Relaxed structures: Pm-3m HoRh(110) on I41/amd Mg2NF(101)

7 cells of HoRh(110) on 5 of Mg2NF(101), with [1-11] along [11-1]; the film is strained by +0.9% and −1.1% in the plane and +0.3% along its normal. The learned potential PET-MAD placed the film on the substrate, for up to three pairs of terminations. DFT then relaxed up to 6 Å on each side of the interface, with the rest of the substrate held and the rest of the film rigid, and the same atoms of each slab alone.

The interface (50 F, 35 Ho, 100 Mg, 50 N and 35 Rh atoms), relaxed in r2SCAN+rVV10:
270
Lattice="-2.0781 5.4084 0 -18.7026 -5.4084 0 0 0 44.8" pbc="T T F"
F -18.708 0.215 7.294
F -14.551 0.215 7.294
F -10.395 0.215 7.294
F -6.239 0.215 7.294
F -2.083 0.215 7.294
Mg -16.629 -0.011 7.575
Mg -12.473 -0.011 7.575
Mg -8.317 -0.011 7.575
Mg -4.161 -0.011 7.575
Mg -2.083 5.397 7.575
Mg -18.706 -2.114 8.431
Mg -14.55 -2.114 8.431
Mg -10.394 -2.114 8.431
N -16.629 -1.836 8.351
N -12.473 -1.836 8.351
N -8.316 -1.835 8.351
Mg -8.316 3.295 8.431
Mg -4.16 3.295 8.431
N -6.239 3.573 8.351
N -2.082 3.573 8.351
Mg -16.628 -3.795 8.977
Mg -14.549 1.613 8.977
Mg -10.393 1.613 8.977
Mg -6.237 1.613 8.977
Mg -2.081 1.613 8.977
N -18.706 -4.143 9.198
N -14.55 -4.143 9.198
N -12.472 1.265 9.198
N -8.316 1.265 9.198
N -4.16 1.265 9.198
Mg -16.627 -0.699 10.125
Mg -12.47 -0.699 10.125
Mg -8.314 -0.699 10.125
Mg -4.158 -0.699 10.125
Mg -2.08 4.71 10.125
F -18.705 -1.059 10.27
F -14.549 -1.059 10.27
F -10.393 -1.059 10.27
F -6.236 -1.059 10.27
F -4.158 4.349 10.27
F -16.625 -3.314 11.164
F -12.469 -3.314 11.164
F -10.391 2.095 11.164
F -6.235 2.095 11.164
F -2.079 2.095 11.164
Mg -18.704 -3.625 11.287
Mg -14.548 -3.625 11.287
Mg -12.47 1.783 11.287
Mg -8.314 1.783 11.287
Mg -4.158 1.783 11.287
N -16.626 -0.177 12.144
N -12.47 -0.177 12.144
N -8.313 -0.177 12.144
N -4.157 -0.177 12.144
N -2.079 5.231 12.144
Mg -18.704 -0.516 12.286
Mg -14.547 -0.516 12.286
Mg -10.391 -0.516 12.286
Mg -6.235 -0.516 12.286
Mg -2.079 -0.516 12.286
Mg -16.625 -2.145 12.95
Mg -12.468 -2.145 12.95
Mg -8.312 -2.145 12.95
Mg -6.234 3.263 12.95
Mg -2.078 3.263 12.95
N -18.703 -2.486 13.091
N -14.547 -2.486 13.091
N -10.39 -2.486 13.091
N -8.312 2.923 13.091
N -4.156 2.923 13.091
Mg -18.703 -4.45 13.909
Mg -16.625 0.958 13.909
Mg -12.468 0.958 13.909
Mg -8.312 0.958 13.909
Mg -4.156 0.958 13.909
F -16.625 -4.791 14.05
F -14.546 0.618 14.05
F -10.39 0.618 14.05
F -6.234 0.618 14.05
F -2.078 0.618 14.05
F -16.625 -1.687 15.01
F -12.468 -1.687 15.01
F -8.312 -1.687 15.01
F -6.234 3.721 15.01
F -2.078 3.721 15.01
Mg -18.703 -2.028 15.151
Mg -14.547 -2.028 15.151
Mg -10.39 -2.028 15.151
Mg -8.312 3.381 15.151
Mg -4.156 3.381 15.151
N -18.703 -3.992 15.969
N -14.546 -3.992 15.969
N -12.468 1.416 15.969
N -8.312 1.416 15.969
N -4.156 1.416 15.969
Mg -16.625 -4.333 16.111
Mg -14.547 1.076 16.111
Mg -10.39 1.076 16.111
Mg -6.234 1.076 16.111
Mg -2.078 1.076 16.111
Mg -16.625 -0.548 16.787
Mg -12.468 -0.548 16.787
Mg -8.312 -0.548 16.787
Mg -4.156 -0.548 16.787
Mg -2.078 4.86 16.787
N -18.703 -0.889 16.928
N -14.547 -0.889 16.928
N -10.39 -0.889 16.928
N -6.234 -0.889 16.928
N -4.156 4.52 16.928
Mg -18.703 -2.853 17.746
Mg -14.547 -2.853 17.746
Mg -10.39 -2.853 17.746
Mg -8.312 2.555 17.746
Mg -4.156 2.555 17.746
F -16.625 -3.194 17.888
F -12.468 -3.194 17.888
F -10.39 2.215 17.888
F -6.234 2.215 17.888
F -2.078 2.215 17.888
F -16.625 -0.09 18.847
F -12.468 -0.09 18.847
F -8.312 -0.09 18.847
F -4.156 -0.09 18.847
F -2.078 5.318 18.847
Mg -18.703 -0.431 18.989
Mg -14.547 -0.431 18.989
Mg -10.39 -0.431 18.989
Mg -6.234 -0.431 18.989
Mg -2.078 -0.431 18.989
N -18.703 -2.395 19.806
N -14.546 -2.395 19.806
N -10.39 -2.395 19.806
N -8.312 3.013 19.806
N -4.156 3.013 19.806
Mg -16.625 -2.736 19.948
Mg -12.468 -2.736 19.948
Mg -10.39 2.673 19.948
Mg -6.234 2.673 19.948
Mg -2.078 2.673 19.948
Mg -18.695 -4.355 20.621
Mg -4.153 1.046 20.63
Mg -16.627 1.059 20.627
Mg -12.474 1.051 20.614
Mg -8.316 1.054 20.617
N -10.393 0.711 20.744
N -16.626 -4.722 20.788
N -14.564 0.692 20.767
N -6.228 0.722 20.78
N -2.062 0.695 20.777
Mg -18.682 -1.288 21.621
Mg -14.549 -1.29 21.62
Mg -10.39 -1.253 21.605
Mg -6.253 -1.234 21.62
Mg -4.159 4.124 21.626
F -12.476 -1.627 21.735
F -8.316 -1.555 21.716
F -6.253 3.859 21.744
F -16.61 -1.784 21.842
F -2.056 3.65 21.857
F -12.482 1.62 22.608
F -8.324 1.682 22.624
F -18.697 -3.759 22.69
F -14.575 -3.813 22.701
Mg -10.431 1.257 22.75
F -4.082 1.716 22.654
Mg -14.547 1.218 22.789
Mg -2.066 1.209 22.81
Mg -6.284 1.27 22.823
Mg -16.562 -4.213 22.852
N -10.429 -0.692 23.646
N -18.638 -0.798 23.663
N -14.536 -0.799 23.666
N -6.292 -0.64 23.714
N -4.144 4.673 23.672
Mg -12.461 -1.147 23.815
Mg -16.576 -1.146 23.91
Mg -8.355 -1.021 23.867
Mg -4.181 -0.998 23.86
Mg -2.069 4.334 23.892
Mg -8.357 2.78 24.45
Mg -18.682 -2.817 24.498
N -10.407 2.429 24.497
Mg -4.18 2.659 24.511
N -12.414 -3.081 24.576
Mg -10.393 -2.666 24.563
N -6.293 2.486 24.582
Mg -14.471 -2.741 24.748
N -16.626 -3.07 24.908
N -2.031 2.475 24.953
F -18.678 -4.934 25.146
F -4.148 0.606 25.084
Mg -14.467 0.415 25.295
Mg -10.442 0.62 25.299
Mg -18.713 0.221 25.439
F -12.448 0.257 25.54
Mg -2.101 0.391 25.467
F -16.503 0.51 25.505
Mg -6.182 0.677 25.485
F -8.571 -0.022 25.661
Ho -16.938 -2.841 27.189
Ho -1.73 2.868 27.239
Ho -9.103 -0.712 27.748
Ho -12.51 0.164 27.812
Ho -16.048 1.063 27.81
Ho -5.935 -1.577 27.93
Rh -0.751 0.012 27.902
Rh -3.874 0.567 27.944
Ho -4.877 3.282 27.887
Rh -11.5 -2.516 27.983
Rh -14.71 -1.499 27.987
Rh -18.357 -0.579 27.968
Rh -10.256 1.939 28.003
Rh -6.908 1.172 28.102
Rh -18.706 -3.103 30.142
Ho -19.804 -0.43 30.126
Ho -2.198 0.381 30.117
Rh -15.43 -3.965 30.203
Ho -13.165 -2.097 30.223
Ho -16.498 -1.304 30.182
Rh -7.636 -1.043 30.208
Rh -10.908 -0.231 30.201
Rh -14.243 0.618 30.206
Ho -11.974 2.494 30.196
Rh -3.265 3.032 30.176
Rh -6.477 3.65 30.224
Ho -5.406 0.951 30.256
Ho -8.71 1.651 30.257
Ho -17.041 -3.637 32.578
Rh -11.549 -2.478 32.578
Rh -14.815 -1.705 32.578
Ho -6.057 -1.319 32.578
Rh -18.08 -0.933 32.578
Ho -9.323 -0.546 32.578
Rh -0.565 -0.16 32.578
Ho -12.588 0.226 32.578
Rh -3.831 0.613 32.578
Ho -15.854 0.999 32.578
Rh -7.096 1.385 32.578
Rh -10.362 2.158 32.578
Ho -1.604 2.544 32.578
Ho -4.87 3.317 32.578
Ho -9.916 -2.867 34.996
Ho -13.181 -2.094 34.996
Ho -16.447 -1.322 34.996
Ho -19.712 -0.549 34.996
Ho -2.197 0.224 34.996
Ho -5.463 0.996 34.996
Ho -8.728 1.769 34.996
Rh -15.41 -4.027 35.083
Rh -18.675 -3.254 35.083
Rh -7.691 -0.936 35.083
Rh -10.957 -0.164 35.083
Rh -14.222 0.609 35.083
Rh -3.238 2.927 35.083
Rh -6.504 3.7 35.083
Rh -11.55 -2.488 37.226
Rh -14.815 -1.716 37.226
Rh -18.081 -0.943 37.226
Rh -3.831 0.602 37.226
Rh -7.097 1.375 37.226
Rh -10.362 2.148 37.226
Rh -2.644 5.238 37.226
Ho -17.042 -3.637 37.486
Ho -6.058 -1.319 37.486
Ho -9.324 -0.547 37.486
Ho -12.589 0.226 37.486
Ho -15.855 0.998 37.486
Ho -1.605 2.544 37.486
Ho -4.871 3.316 37.486

The strained slab of Pm-3m HoRh(110) alone (35 Ho and 35 Rh atoms), relaxed in r2SCAN+rVV10:
70
Lattice="-2.0781 5.4084 0 -18.7026 -5.4084 0 0 0 23.04" pbc="T T F"
Ho -17.034 -3.556 6.696
Ho -6.05 -1.238 6.696
Ho -9.315 -0.465 6.696
Ho -12.581 0.307 6.696
Ho -15.846 1.08 6.696
Ho -1.596 2.625 6.696
Ho -4.862 3.398 6.696
Rh -11.542 -2.4 6.956
Rh -14.808 -1.628 6.956
Rh -18.073 -0.855 6.956
Rh -0.558 -0.082 6.956
Rh -3.824 0.69 6.956
Rh -7.089 1.463 6.956
Rh -10.355 2.236 6.956
Rh -15.401 -3.942 9.086
Rh -18.666 -3.17 9.086
Ho -9.909 -2.783 9.136
Ho -13.174 -2.011 9.136
Ho -16.44 -1.238 9.136
Rh -7.682 -0.852 9.086
Ho -19.705 -0.465 9.136
Rh -10.948 -0.079 9.086
Ho -2.19 0.307 9.136
Rh -14.213 0.693 9.086
Ho -5.456 1.08 9.136
Ho -8.721 1.852 9.136
Rh -3.229 3.011 9.086
Rh -6.495 3.784 9.086
Ho -17.033 -3.556 11.518
Rh -11.541 -2.397 11.518
Rh -14.807 -1.625 11.518
Ho -6.049 -1.238 11.518
Rh -18.072 -0.852 11.518
Ho -9.315 -0.466 11.518
Rh -0.557 -0.079 11.518
Ho -12.58 0.307 11.518
Rh -3.823 0.693 11.518
Ho -15.846 1.08 11.518
Rh -7.088 1.466 11.518
Rh -10.354 2.239 11.518
Ho -1.596 2.625 11.518
Ho -4.862 3.398 11.518
Ho -9.908 -2.786 13.935
Ho -13.173 -2.014 13.935
Ho -16.439 -1.241 13.935
Ho -19.704 -0.468 13.935
Ho -2.189 0.304 13.935
Ho -5.455 1.077 13.935
Ho -8.72 1.85 13.935
Rh -15.402 -3.946 14.022
Rh -18.667 -3.173 14.022
Rh -7.683 -0.855 14.022
Rh -10.949 -0.083 14.022
Rh -14.214 0.69 14.022
Rh -3.23 3.008 14.022
Rh -6.496 3.78 14.022
Rh -11.542 -2.408 16.166
Rh -14.807 -1.635 16.166
Rh -18.073 -0.862 16.166
Rh -0.558 -0.09 16.166
Rh -3.823 0.683 16.166
Rh -7.089 1.456 16.166
Rh -10.354 2.228 16.166
Ho -17.034 -3.557 16.426
Ho -6.05 -1.239 16.426
Ho -9.316 -0.466 16.426
Ho -12.581 0.307 16.426
Ho -15.847 1.079 16.426
Ho -1.597 2.624 16.426
Ho -4.863 3.397 16.426
